Relaxed structures: Si0.9375Sn0.0625/Ge0.875Sn0.125 on Si0.59375Ge0.40625(001)

Each layer is strained to the substrate's lattice, and an alloy is one quasirandom cell.

Bulk Si0.9375Sn0.0625, strained in its (001) plane (Si0.9375Sn0.0625), relaxed in r2SCAN+rVV10:
{"group": "C2", "cell": {"a": 11.042, "b": 11.042, "c": 10.962, "beta": 90.0}, "sites": [["Si", "2a", 0, 0.2525, 0], ["Si", "2a", 0, 0.7502, 0], ["Si", "2b", 0, 0.2507, 0.5], ["Si", "2b", 0, 0.7341, 0.5], ["Si", "4c", 0.0013, 0.4983, 0.7525], ["Si", "4c", 0.0076, 0.0074, 0.7588], ["Si", "4c", 0.1226, 0.3752, 0.3723], ["Si", "4c", 0.1229, 0.3749, 0.8777], ["Si", "4c", 0.1248, 0.1274, 0.1227], ["Si", "4c", 0.1248, 0.6226, 0.1222], ["Si", "4c", 0.1252, 0.1279, 0.6283], ["Si", "4c", 0.1255, 0.6219, 0.6271], ["Si", "4c", 0.1275, 0.8751, 0.8774], ["Si", "4c", 0.242, 0.2439, 0.7616], ["Si", "4c", 0.2428, 0.5074, 0.4904], ["Si", "4c", 0.2489, 0.4988, 0.9976], ["Si", "4c", 0.2497, 0.2501, 0.2501], ["Sn", "4c", 0.1272, 0.8753, 0.3729]]}

A superlattice of the two layers (43 Ge, 46 Si and 7 Sn atoms), relaxed in r2SCAN:
96
Lattice="7.8079 0 0 0 7.8079 0 0 0 34.2969" pbc="T T T"
Si 7.793 0.001 0.709
Si 7.786 3.903 0.68
Si 3.922 4.002 0.738
Si 3.913 7.71 0.77
Si 1.941 3.923 2.01
Si 5.863 3.929 2.082
Si 1.94 7.786 2.07
Si 5.863 7.783 2.095
Si 1.966 1.982 3.357
Si 5.838 1.954 3.412
Si 1.926 5.821 3.413
Si 5.875 5.852 3.473
Si 0.023 1.974 4.703
Si 3.877 1.973 4.765
Si 0.022 5.83 4.808
Si 3.875 5.83 4.773
Si 0.113 0.039 6.033
Si 3.782 0 6.07
Si 0.004 3.858 6.141
Si 3.898 3.899 6.176
Si 1.926 0.029 7.507
Sn 5.871 0.026 7.521
Si 1.931 3.878 7.516
Si 5.877 3.867 7.523
Si 1.836 5.856 8.807
Si 1.949 1.958 8.923
Si 5.982 5.728 8.921
Si 5.853 2.068 9.037
Si 0.024 1.975 10.328
Si 3.877 1.981 10.337
Si 0.035 5.83 10.32
Sn 3.879 5.835 10.324
Si 0.007 0.003 11.662
Si 0.039 3.898 11.713
Si 3.902 0.123 11.763
Si 3.874 3.786 11.819
Si 1.935 0.026 13.071
Si 5.878 0.027 13.052
Si 1.934 3.877 13.135
Si 5.88 3.877 13.07
Si 5.892 1.944 14.447
Si 1.961 5.87 14.418
Si 5.85 5.863 14.378
Si 1.922 1.936 14.482
Si 7.795 5.866 15.725
Si 3.918 1.94 15.775
Si 7.799 1.939 15.837
Si 3.921 5.865 15.762
Ge 7.789 3.945 17.147
Ge 3.926 3.906 17.155
Ge 3.92 7.803 17.186
Ge 7.799 7.761 17.181
Ge 1.945 3.939 18.564
Ge 5.867 3.924 18.644
Ge 1.948 7.77 18.624
Ge 5.868 7.781 18.66
Ge 1.874 1.98 19.961
Ge 5.944 1.952 20.063
Ge 1.975 5.822 20.098
Ge 5.842 5.848 20.15
Ge 0.056 1.976 21.546
Ge 0.028 5.831 21.55
Sn 3.86 1.97 21.563
Ge 3.885 5.819 21.624
Ge 0.106 7.8 22.954
Ge 0.033 3.914 23.054
Ge 3.779 7.732 23.087
Ge 3.893 3.957 23.188
Sn 5.887 0.053 24.512
Ge 5.906 3.887 24.535
Ge 1.922 3.937 24.617
Ge 1.9 7.765 24.601
Ge 1.875 1.946 26.013
Ge 5.958 2.052 26.091
Ge 1.931 5.853 26.144
Sn 5.85 5.794 26.24
Ge 0.034 1.975 27.609
Sn 3.894 1.971 27.615
Ge 0.106 5.843 27.715
Ge 3.778 5.841 27.746
Ge 0.025 0.01 29.093
Ge 0.05 3.901 29.133
Ge 3.879 7.756 29.215
Ge 3.854 3.957 29.253
Ge 5.894 3.939 30.588
Ge 1.911 7.806 30.637
Ge 5.895 7.774 30.577
Ge 1.91 3.91 30.688
Ge 5.944 1.947 31.98
Ge 1.858 1.94 32.073
Ge 1.922 5.871 32.131
Ge 5.884 5.863 32.095
Sn 3.929 1.942 33.568
Ge 7.777 1.943 33.575
Ge 3.914 5.867 33.555
Ge 7.794 5.866 33.601
